Relaxed surfaces of Co2Sc2Ti6Sr15O35 (P-1)

Miller indices refer to the conventional cell with roughly a = 8.8 Å, b = 8.7 Å, c = 11.9 Å, alpha = 68.5°, beta = 68.4°, gamma = 90.1°. A slab's termination, or an adsorbate's site, needn't be the most stable one. Unless it was free, the lattice is the bulk crystal's, which may come from another functional.

A (001) slab with H added as an adsorbate (4 Co, 1 H, 70 O, 4 Sc, 30 Sr and 12 Ti atoms), relaxed in r2SCAN with the first 50 atoms held:
121
Lattice="12.3652 0 0 -0.0035 12.3822 0 0 0 23.4503" pbc="T T F"
O 4.374 5.591 6.43
O 10.551 11.778 6.43
O 5.523 1.805 6.564
O 9.2 3.16 6.566
O 0.588 4.242 6.564
O 11.712 7.996 6.563
O 3.017 9.352 6.567
O 6.771 10.432 6.564
O 1.845 0.622 6.709
Sr 8.02 0.617 6.749
Sr 1.832 6.811 6.749
O 8.029 6.807 6.71
Sr 11.752 1.853 6.79
Sr 3.066 3.072 6.803
Sr 6.777 4.339 6.787
Sr 10.466 5.559 6.805
Sr 5.565 8.047 6.789
Sr 9.245 9.267 6.803
Sr 0.592 10.528 6.787
Sr 4.282 11.75 6.805
Sc 4.328 5.577 8.428
Sc 10.509 11.767 8.43
Co 1.841 0.609 8.533
O 3.656 1.195 8.518
O 9.844 1.311 8.505
Ti 5.534 1.843 8.471
O 1.237 2.411 8.542
O 7.374 2.453 8.509
Ti 9.248 3.094 8.475
O 4.94 3.64 8.54
O 11.086 3.714 8.519
Ti 0.601 4.33 8.475
O 2.407 4.926 8.507
O 8.602 5.002 8.534
O 12.343 6.145 8.489
Co 8.02 6.801 8.533
O 9.837 7.385 8.515
O 3.66 7.503 8.507
Ti 11.714 8.033 8.471
O 1.19 8.646 8.509
O 7.419 8.601 8.539
Ti 3.063 9.285 8.478
O 11.12 9.83 8.54
O 4.903 9.905 8.519
Ti 6.78 10.522 8.477
O 8.588 11.116 8.507
O 2.419 11.196 8.53
O 6.157 12.335 8.488
O 0.087 0.034 8.552
O 6.268 6.227 8.554
O 1.904 0.629 10.321
O 8.047 6.798 10.315
Sr 8.093 0.572 10.485
O 5.544 1.79 10.51
Sr 11.716 1.867 10.491
O 9.192 3.067 10.492
Sr 2.999 3.152 10.475
O 0.592 4.336 10.472
Sr 6.811 4.368 10.476
Sr 10.512 5.566 10.474
Sr 1.822 6.803 10.491
O 11.738 8.006 10.475
Sr 5.525 8.057 10.486
O 3.072 9.29 10.469
Sr 9.27 9.287 10.482
Sr 0.573 10.483 10.485
O 6.745 10.587 10.489
Sr 4.283 11.669 10.456
O 4.288 5.509 10.627
O 10.446 11.743 10.605
Ti 5.543 1.855 12.299
O 9.891 1.173 12.413
O 1.209 2.532 12.427
O 11.117 3.714 12.433
O 2.484 4.975 12.437
Co 4.296 5.564 12.433
O 6.045 6.141 12.403
O 3.711 7.36 12.397
O 9.913 7.429 12.448
O 1.234 8.647 12.434
O 7.382 8.728 12.403
O 4.948 9.907 12.44
O 11.09 9.937 12.412
O 2.492 11.057 12.436
O 8.669 11.166 12.429
Co 10.487 11.749 12.415
O 12.232 12.327 12.377
Ti 9.266 3.078 12.503
O 4.923 3.707 12.491
Ti 0.598 4.334 12.493
O 8.645 4.855 12.451
O 12.344 6.209 12.453
Sc 7.993 6.792 12.531
Ti 11.713 8.043 12.481
Ti 3.061 9.252 12.476
Ti 6.786 10.512 12.491
O 6.151 0.065 12.587
Sc 1.823 0.599 12.558
O 3.777 1.261 12.647
O 7.359 2.445 12.576
Sr 8.12 0.571 14.146
Sr 1.858 6.804 14.149
Sr 11.72 1.795 14.176
Sr 3.069 3.172 14.181
Sr 6.74 4.378 14.192
Sr 10.494 5.565 14.21
Sr 5.527 8.001 14.169
Sr 9.263 9.306 14.155
Sr 0.534 10.532 14.171
Sr 4.279 11.665 14.205
O 4.281 5.582 14.279
O 10.474 11.74 14.273
O 9.34 3.017 14.399
O 0.61 4.374 14.393
O 11.733 8.089 14.39
O 3.135 9.214 14.384
O 6.807 10.533 14.398
O 1.671 0.514 14.54
O 7.939 6.77 14.527
O 5.486 2.103 14.962
H 5.569 1.908 15.901

A (001) slab with H added as an adsorbate (4 Co, 1 H, 70 O, 4 Sc, 30 Sr and 12 Ti atoms, net moment 0.3 μB), relaxed in r2SCAN with the first 50 atoms held:
121
Lattice="12.3652 0 0 -0.0035 12.3822 0 0 0 23.4503" pbc="T T F"
O 4.374 5.591 6.43
O 10.551 11.778 6.43
O 5.523 1.805 6.564
O 9.2 3.16 6.566
O 0.588 4.242 6.564
O 11.712 7.996 6.563
O 3.017 9.352 6.567
O 6.771 10.432 6.564
O 1.845 0.622 6.709
Sr 8.02 0.617 6.749
Sr 1.832 6.811 6.749
O 8.029 6.807 6.71
Sr 11.752 1.853 6.79
Sr 3.066 3.072 6.803
Sr 6.777 4.339 6.787
Sr 10.466 5.559 6.805
Sr 5.565 8.047 6.789
Sr 9.245 9.267 6.803
Sr 0.592 10.528 6.787
Sr 4.282 11.75 6.805
Sc 4.328 5.577 8.428
Sc 10.509 11.767 8.43
Co 1.841 0.609 8.533
O 3.656 1.195 8.518
O 9.844 1.311 8.505
Ti 5.534 1.843 8.471
O 1.237 2.411 8.542
O 7.374 2.453 8.509
Ti 9.248 3.094 8.475
O 4.94 3.64 8.54
O 11.086 3.714 8.519
Ti 0.601 4.33 8.475
O 2.407 4.926 8.507
O 8.602 5.002 8.534
O 12.343 6.145 8.489
Co 8.02 6.801 8.533
O 9.837 7.385 8.515
O 3.66 7.503 8.507
Ti 11.714 8.033 8.471
O 1.19 8.646 8.509
O 7.419 8.601 8.539
Ti 3.063 9.285 8.478
O 11.12 9.83 8.54
O 4.903 9.905 8.519
Ti 6.78 10.522 8.477
O 8.588 11.116 8.507
O 2.419 11.196 8.53
O 6.157 12.335 8.488
O 0.087 0.034 8.552
O 6.268 6.227 8.554
O 1.876 0.568 10.328
O 8.044 6.809 10.318
Sr 8.019 0.612 10.489
O 5.558 1.806 10.469
Sr 11.722 1.872 10.478
Sr 3.069 3.092 10.481
O 9.249 3.079 10.475
Sr 6.771 4.283 10.478
O 0.581 4.358 10.474
Sr 10.496 5.542 10.472
Sr 1.801 6.716 10.491
Sr 5.6 8.02 10.478
O 11.789 8.024 10.493
O 3.059 9.32 10.52
Sr 9.255 9.281 10.488
Sr 0.513 10.507 10.462
O 6.71 10.508 10.487
Sr 4.357 11.817 10.453
O 4.254 5.599 10.624
O 10.468 11.746 10.615
Ti 3.08 9.243 12.316
O 6.152 0.009 12.443
O 3.733 1.223 12.433
O 9.898 1.161 12.417
O 7.411 2.443 12.433
O 1.193 2.511 12.392
O 4.903 3.741 12.392
O 11.126 3.709 12.441
O 8.657 4.847 12.438
O 2.485 4.958 12.438
Co 4.296 5.546 12.434
O 6.046 6.123 12.403
O 9.92 7.419 12.424
O 7.375 8.713 12.426
O 11.079 9.935 12.399
O 8.659 11.157 12.401
Co 10.47 11.742 12.414
O 12.23 12.305 12.41
Ti 5.539 1.862 12.466
Ti 9.259 3.062 12.476
Ti 0.603 4.301 12.488
O 12.351 6.208 12.477
Sc 7.994 6.769 12.518
O 3.697 7.401 12.499
Ti 11.719 8.008 12.493
Ti 6.788 10.513 12.504
Sc 1.815 0.571 12.553
O 1.272 8.648 12.559
O 4.905 9.871 12.587
O 2.491 10.996 12.666
Sr 8.057 0.598 14.144
Sr 11.724 1.816 14.174
Sr 3.068 3.091 14.161
Sr 6.737 4.311 14.166
Sr 10.466 5.537 14.208
Sr 1.876 6.724 14.18
Sr 5.555 7.929 14.198
Sr 9.258 9.285 14.151
Sr 0.462 10.511 14.157
Sr 4.38 11.833 14.198
O 4.304 5.504 14.284
O 10.459 11.722 14.26
O 5.537 1.878 14.383
O 9.3 3.009 14.385
O 0.615 4.342 14.39
O 11.675 8.118 14.397
O 6.848 10.601 14.398
O 1.748 0.667 14.545
O 7.958 6.747 14.519
O 3.191 8.929 14.935
H 3.078 9.266 15.829

A (001) slab with H added as an adsorbate (4 Co, 1 H, 70 O, 4 Sc, 30 Sr and 12 Ti atoms, net moment 0.9 μB), relaxed in r2SCAN with the first 50 atoms held:
121
Lattice="12.3652 0 0 -0.0035 12.3822 0 0 0 23.4503" pbc="T T F"
O 4.374 5.591 6.43
O 10.551 11.778 6.43
O 5.523 1.805 6.564
O 9.2 3.16 6.566
O 0.588 4.242 6.564
O 11.712 7.996 6.563
O 3.017 9.352 6.567
O 6.771 10.432 6.564
O 1.845 0.622 6.709
Sr 8.02 0.617 6.749
Sr 1.832 6.811 6.749
O 8.029 6.807 6.71
Sr 11.752 1.853 6.79
Sr 3.066 3.072 6.803
Sr 6.777 4.339 6.787
Sr 10.466 5.559 6.805
Sr 5.565 8.047 6.789
Sr 9.245 9.267 6.803
Sr 0.592 10.528 6.787
Sr 4.282 11.75 6.805
Sc 4.328 5.577 8.428
Sc 10.509 11.767 8.43
Co 1.841 0.609 8.533
O 3.656 1.195 8.518
O 9.844 1.311 8.505
Ti 5.534 1.843 8.471
O 1.237 2.411 8.542
O 7.374 2.453 8.509
Ti 9.248 3.094 8.475
O 4.94 3.64 8.54
O 11.086 3.714 8.519
Ti 0.601 4.33 8.475
O 2.407 4.926 8.507
O 8.602 5.002 8.534
O 12.343 6.145 8.489
Co 8.02 6.801 8.533
O 9.837 7.385 8.515
O 3.66 7.503 8.507
Ti 11.714 8.033 8.471
O 1.19 8.646 8.509
O 7.419 8.601 8.539
Ti 3.063 9.285 8.478
O 11.12 9.83 8.54
O 4.903 9.905 8.519
Ti 6.78 10.522 8.477
O 8.588 11.116 8.507
O 2.419 11.196 8.53
O 6.157 12.335 8.488
O 0.087 0.034 8.552
O 6.268 6.227 8.554
O 1.869 0.616 10.31
O 8.033 6.849 10.328
Sr 8.023 0.704 10.496
O 5.574 1.763 10.488
Sr 11.722 1.909 10.482
Sr 3.079 3.142 10.48
O 9.25 3.072 10.474
Sr 6.743 4.317 10.489
O 0.577 4.351 10.477
Sr 10.494 5.558 10.475
Sr 1.85 6.78 10.491
Sr 5.456 7.972 10.472
O 11.718 8.02 10.477
Sr 9.326 9.235 10.471
O 3.102 9.3 10.481
Sr 0.607 10.463 10.49
O 6.762 10.496 10.512
Sr 4.243 11.79 10.468
O 4.278 5.576 10.581
O 10.364 11.729 10.66
Ti 6.772 10.541 12.305
O 9.894 1.173 12.43
O 1.193 2.536 12.418
O 7.411 2.451 12.435
O 4.904 3.735 12.394
O 11.119 3.725 12.443
O 8.648 4.877 12.42
O 2.484 4.982 12.426
Co 4.284 5.565 12.419
O 6.034 6.149 12.412
O 3.699 7.38 12.421
O 9.896 7.464 12.448
O 1.225 8.652 12.418
O 11.086 9.966 12.408
O 2.464 11.056 12.427
Co 10.474 11.768 12.433
O 12.214 12.344 12.361
Sc 1.802 0.603 12.53
O 3.729 1.233 12.455
Ti 5.513 1.894 12.495
Ti 9.24 3.105 12.484
Ti 0.6 4.33 12.486
O 12.331 6.22 12.472
Ti 11.732 8.02 12.485
Ti 3.068 9.258 12.493
O 8.607 11.155 12.537
Sc 7.973 6.81 12.566
O 4.968 9.924 12.562
O 6.167 12.352 12.569
O 7.353 8.776 12.661
Sr 8.013 0.669 14.179
Sr 11.721 1.842 14.165
Sr 3.088 3.174 14.163
Sr 6.696 4.361 14.189
Sr 10.452 5.554 14.219
Sr 1.881 6.778 14.161
Sr 5.442 7.919 14.182
Sr 9.331 9.312 14.154
Sr 0.593 10.509 14.166
O 10.494 11.75 14.245
Sr 4.268 11.794 14.222
O 4.278 5.55 14.323
O 5.539 1.941 14.395
O 9.306 3.029 14.386
O 0.619 4.368 14.389
O 11.713 8.139 14.389
O 3.061 9.211 14.398
O 1.73 0.544 14.522
O 7.971 6.672 14.551
O 6.753 10.813 14.97
H 6.758 10.571 15.902

A (001) slab with H added as an adsorbate (4 Co, 1 H, 70 O, 4 Sc, 30 Sr and 12 Ti atoms, net moment 1 μB), relaxed in r2SCAN with the first 50 atoms held:
121
Lattice="12.3652 0 0 -0.0035 12.3822 0 0 0 23.4503" pbc="T T F"
O 4.374 5.591 6.43
O 10.551 11.778 6.43
O 5.523 1.805 6.564
O 9.2 3.16 6.566
O 0.588 4.242 6.564
O 11.712 7.996 6.563
O 3.017 9.352 6.567
O 6.771 10.432 6.564
O 1.845 0.622 6.709
Sr 8.02 0.617 6.749
Sr 1.832 6.811 6.749
O 8.029 6.807 6.71
Sr 11.752 1.853 6.79
Sr 3.066 3.072 6.803
Sr 6.777 4.339 6.787
Sr 10.466 5.559 6.805
Sr 5.565 8.047 6.789
Sr 9.245 9.267 6.803
Sr 0.592 10.528 6.787
Sr 4.282 11.75 6.805
Sc 4.328 5.577 8.428
Sc 10.509 11.767 8.43
Co 1.841 0.609 8.533
O 3.656 1.195 8.518
O 9.844 1.311 8.505
Ti 5.534 1.843 8.471
O 1.237 2.411 8.542
O 7.374 2.453 8.509
Ti 9.248 3.094 8.475
O 4.94 3.64 8.54
O 11.086 3.714 8.519
Ti 0.601 4.33 8.475
O 2.407 4.926 8.507
O 8.602 5.002 8.534
O 12.343 6.145 8.489
Co 8.02 6.801 8.533
O 9.837 7.385 8.515
O 3.66 7.503 8.507
Ti 11.714 8.033 8.471
O 1.19 8.646 8.509
O 7.419 8.601 8.539
Ti 3.063 9.285 8.478
O 11.12 9.83 8.54
O 4.903 9.905 8.519
Ti 6.78 10.522 8.477
O 8.588 11.116 8.507
O 2.419 11.196 8.53
O 6.157 12.335 8.488
O 0.087 0.034 8.552
O 6.268 6.227 8.554
O 8.05 6.802 10.309
O 1.879 0.613 10.412
Sr 3.063 3.096 10.445
Sr 4.307 11.741 10.439
Sr 7.989 0.615 10.485
O 5.501 1.802 10.5
Sr 11.729 1.886 10.453
O 9.262 3.083 10.477
O 0.589 4.307 10.501
Sr 6.752 4.288 10.474
Sr 10.497 5.547 10.46
Sr 1.83 6.792 10.488
O 11.741 8.018 10.478
Sr 5.518 8.065 10.473
O 3.047 9.315 10.499
Sr 9.253 9.263 10.467
Sr 0.609 10.473 10.457
O 6.757 10.534 10.469
O 4.277 5.544 10.612
O 10.497 11.762 10.655
Sc 1.811 0.589 12.394
O 9.884 1.157 12.416
O 7.406 2.45 12.401
O 4.899 3.745 12.414
O 8.65 4.853 12.44
O 2.483 4.978 12.423
Co 4.293 5.565 12.402
O 6.042 6.133 12.394
O 12.336 6.211 12.444
O 3.707 7.359 12.39
O 9.906 7.42 12.422
O 7.381 8.714 12.402
O 4.943 9.9 12.435
O 11.062 9.942 12.408
O 8.657 11.16 12.399
Co 10.464 11.742 12.426
O 6.15 0.017 12.453
Ti 5.522 1.843 12.493
Ti 9.229 3.075 12.456
O 11.125 3.707 12.458
Ti 0.588 4.318 12.499
Sc 7.981 6.776 12.514
Ti 11.708 8.008 12.456
O 1.223 8.65 12.45
Ti 3.064 9.253 12.495
Ti 6.79 10.504 12.45
O 12.242 12.326 12.488
O 3.708 1.232 12.637
O 1.201 2.513 12.568
O 2.469 11.059 12.598
Sr 8.01 0.612 14.142
Sr 11.623 1.833 14.145
Sr 3.123 3.24 14.12
Sr 9.23 9.267 14.143
Sr 0.495 10.44 14.148
Sr 6.747 4.315 14.166
Sr 10.477 5.568 14.205
Sr 1.861 6.79 14.152
Sr 5.518 7.973 14.162
Sr 4.412 11.655 14.175
O 10.425 11.722 14.246
O 4.291 5.557 14.267
O 5.637 1.935 14.411
O 9.287 2.994 14.377
O 0.613 4.443 14.409
O 11.697 8.107 14.381
O 3.164 9.136 14.406
O 6.791 10.563 14.376
O 7.965 6.773 14.515
O 1.551 0.482 14.813
H 1.836 0.653 15.714

A (001) slab with H added as an adsorbate (4 Co, 1 H, 70 O, 4 Sc, 30 Sr and 12 Ti atoms, net moment 0.9 μB), relaxed in r2SCAN with the first 50 atoms held:
121
Lattice="12.3652 0 0 -0.0035 12.3822 0 0 0 23.4503" pbc="T T F"
O 4.374 5.591 6.43
O 10.551 11.778 6.43
O 5.523 1.805 6.564
O 9.2 3.16 6.566
O 0.588 4.242 6.564
O 11.712 7.996 6.563
O 3.017 9.352 6.567
O 6.771 10.432 6.564
O 1.845 0.622 6.709
Sr 8.02 0.617 6.749
Sr 1.832 6.811 6.749
O 8.029 6.807 6.71
Sr 11.752 1.853 6.79
Sr 3.066 3.072 6.803
Sr 6.777 4.339 6.787
Sr 10.466 5.559 6.805
Sr 5.565 8.047 6.789
Sr 9.245 9.267 6.803
Sr 0.592 10.528 6.787
Sr 4.282 11.75 6.805
Sc 4.328 5.577 8.428
Sc 10.509 11.767 8.43
Co 1.841 0.609 8.533
O 3.656 1.195 8.518
O 9.844 1.311 8.505
Ti 5.534 1.843 8.471
O 1.237 2.411 8.542
O 7.374 2.453 8.509
Ti 9.248 3.094 8.475
O 4.94 3.64 8.54
O 11.086 3.714 8.519
Ti 0.601 4.33 8.475
O 2.407 4.926 8.507
O 8.602 5.002 8.534
O 12.343 6.145 8.489
Co 8.02 6.801 8.533
O 9.837 7.385 8.515
O 3.66 7.503 8.507
Ti 11.714 8.033 8.471
O 1.19 8.646 8.509
O 7.419 8.601 8.539
Ti 3.063 9.285 8.478
O 11.12 9.83 8.54
O 4.903 9.905 8.519
Ti 6.78 10.522 8.477
O 8.588 11.116 8.507
O 2.419 11.196 8.53
O 6.157 12.335 8.488
O 0.087 0.034 8.552
O 6.268 6.227 8.554
O 1.87 0.615 10.31
O 8.034 6.845 10.329
Sr 8.024 0.701 10.495
O 5.574 1.761 10.488
Sr 11.723 1.908 10.481
Sr 3.081 3.137 10.479
O 9.251 3.071 10.476
O 0.576 4.349 10.476
Sr 6.744 4.315 10.487
Sr 10.495 5.557 10.473
Sr 1.848 6.779 10.489
Sr 5.462 7.971 10.468
O 11.719 8.018 10.476
Sr 9.323 9.231 10.467
O 3.103 9.297 10.482
Sr 0.608 10.46 10.489
O 6.758 10.505 10.51
Sr 4.244 11.791 10.467
O 4.278 5.571 10.584
O 10.368 11.727 10.66
Ti 6.773 10.537 12.303
O 9.901 1.171 12.428
O 7.415 2.441 12.436
O 1.188 2.531 12.418
O 4.91 3.731 12.396
O 11.119 3.728 12.444
O 8.644 4.87 12.426
O 2.485 4.974 12.426
Co 4.286 5.561 12.419
O 6.035 6.147 12.411
O 3.698 7.375 12.422
O 9.901 7.452 12.447
O 1.225 8.653 12.417
O 11.084 9.96 12.407
O 2.471 11.054 12.428
Co 10.477 11.763 12.431
O 12.217 12.333 12.362
Sc 1.804 0.601 12.529
O 3.73 1.233 12.455
Ti 5.516 1.889 12.5
Ti 9.243 3.099 12.483
Ti 0.602 4.327 12.486
O 12.338 6.22 12.472
Ti 11.732 8.018 12.485
Ti 3.069 9.255 12.491
O 8.609 11.155 12.533
Sc 7.975 6.804 12.556
O 7.359 8.771 12.635
O 4.972 9.916 12.561
O 6.166 12.346 12.578
Sr 8.024 0.664 14.177
Sr 11.722 1.838 14.165
Sr 3.087 3.168 14.162
Sr 6.702 4.357 14.188
Sr 10.451 5.551 14.216
Sr 1.883 6.776 14.16
Sr 5.453 7.922 14.176
Sr 9.324 9.304 14.151
Sr 0.593 10.506 14.164
O 10.494 11.747 14.243
Sr 4.266 11.786 14.22
O 4.28 5.547 14.319
O 5.54 1.938 14.398
O 9.307 3.022 14.387
O 0.62 4.364 14.39
O 11.713 8.137 14.388
O 3.061 9.21 14.397
O 1.733 0.544 14.522
O 7.974 6.678 14.548
O 6.778 10.759 14.945
H 6.789 10.475 15.865

A (001) slab (4 Co, 70 O, 4 Sc, 30 Sr and 12 Ti atoms), relaxed in r2SCAN with the first 50 atoms held:
120
Lattice="12.3652 0 0 -0.0035 12.3822 0 0 0 23.4503" pbc="T T F"
O 4.374 5.591 6.43
O 10.551 11.778 6.43
O 5.523 1.805 6.564
O 9.2 3.16 6.566
O 0.588 4.242 6.564
O 11.712 7.996 6.563
O 3.017 9.352 6.567
O 6.771 10.432 6.564
O 1.845 0.622 6.709
Sr 8.02 0.617 6.749
Sr 1.832 6.811 6.749
O 8.029 6.807 6.71
Sr 11.752 1.853 6.79
Sr 3.066 3.072 6.803
Sr 6.777 4.339 6.787
Sr 10.466 5.559 6.805
Sr 5.565 8.047 6.789
Sr 9.245 9.267 6.803
Sr 0.592 10.528 6.787
Sr 4.282 11.75 6.805
Sc 4.328 5.577 8.428
Sc 10.509 11.767 8.43
Co 1.841 0.609 8.533
O 3.656 1.195 8.518
O 9.844 1.311 8.505
Ti 5.534 1.843 8.471
O 1.237 2.411 8.542
O 7.374 2.453 8.509
Ti 9.248 3.094 8.475
O 4.94 3.64 8.54
O 11.086 3.714 8.519
Ti 0.601 4.33 8.475
O 2.407 4.926 8.507
O 8.602 5.002 8.534
O 12.343 6.145 8.489
Co 8.02 6.801 8.533
O 9.837 7.385 8.515
O 3.66 7.503 8.507
Ti 11.714 8.033 8.471
O 1.19 8.646 8.509
O 7.419 8.601 8.539
Ti 3.063 9.285 8.478
O 11.12 9.83 8.54
O 4.903 9.905 8.519
Ti 6.78 10.522 8.477
O 8.588 11.116 8.507
O 2.419 11.196 8.53
O 6.157 12.335 8.488
O 0.087 0.034 8.552
O 6.268 6.227 8.554
O 1.868 0.61 10.309
O 8.05 6.803 10.31
Sr 7.996 0.609 10.486
O 5.554 1.818 10.479
Sr 11.713 1.889 10.475
Sr 3.064 3.084 10.475
O 9.25 3.081 10.476
O 0.575 4.346 10.474
Sr 6.781 4.275 10.476
Sr 10.499 5.555 10.465
Sr 1.809 6.8 10.485
O 11.74 8.009 10.477
Sr 5.53 8.08 10.475
O 3.062 9.274 10.476
Sr 9.246 9.273 10.475
Sr 0.594 10.465 10.476
O 6.758 10.535 10.472
Sr 4.317 11.746 10.466
O 4.271 5.55 10.641
O 10.438 11.741 10.64
O 3.724 1.235 12.447
O 9.894 1.16 12.42
O 1.194 2.525 12.404
O 7.409 2.452 12.43
O 11.122 3.71 12.446
O 4.893 3.75 12.411
O 8.653 4.853 12.444
O 2.477 4.973 12.429
Co 4.29 5.557 12.418
O 6.045 6.13 12.403
O 3.71 7.35 12.417
O 9.906 7.429 12.436
O 1.225 8.64 12.434
O 7.373 8.716 12.409
O 4.937 9.901 12.439
O 11.075 9.944 12.408
O 2.466 11.043 12.449
O 8.654 11.161 12.439
Co 10.471 11.747 12.419
O 12.223 12.321 12.394
O 6.155 0.018 12.46
Sc 1.802 0.588 12.523
Ti 5.528 1.835 12.474
Ti 9.246 3.071 12.475
Ti 0.594 4.322 12.478
O 12.334 6.21 12.464
Sc 7.983 6.779 12.522
Ti 11.71 8.025 12.475
Ti 3.063 9.263 12.474
Ti 6.779 10.513 12.479
Sr 8.024 0.607 14.146
Sr 3.061 3.095 14.146
Sr 1.843 6.795 14.144
Sr 9.244 9.277 14.148
Sr 11.72 1.828 14.165
Sr 6.741 4.308 14.16
O 4.285 5.541 14.24
Sr 10.472 5.55 14.202
Sr 5.533 8.02 14.164
Sr 0.558 10.503 14.16
Sr 4.299 11.737 14.201
O 10.469 11.734 14.239
O 5.547 1.916 14.387
O 9.293 3.003 14.385
O 0.615 4.354 14.387
O 11.717 8.11 14.386
O 3.116 9.191 14.384
O 6.778 10.546 14.388
O 1.745 0.577 14.52
O 7.954 6.771 14.52
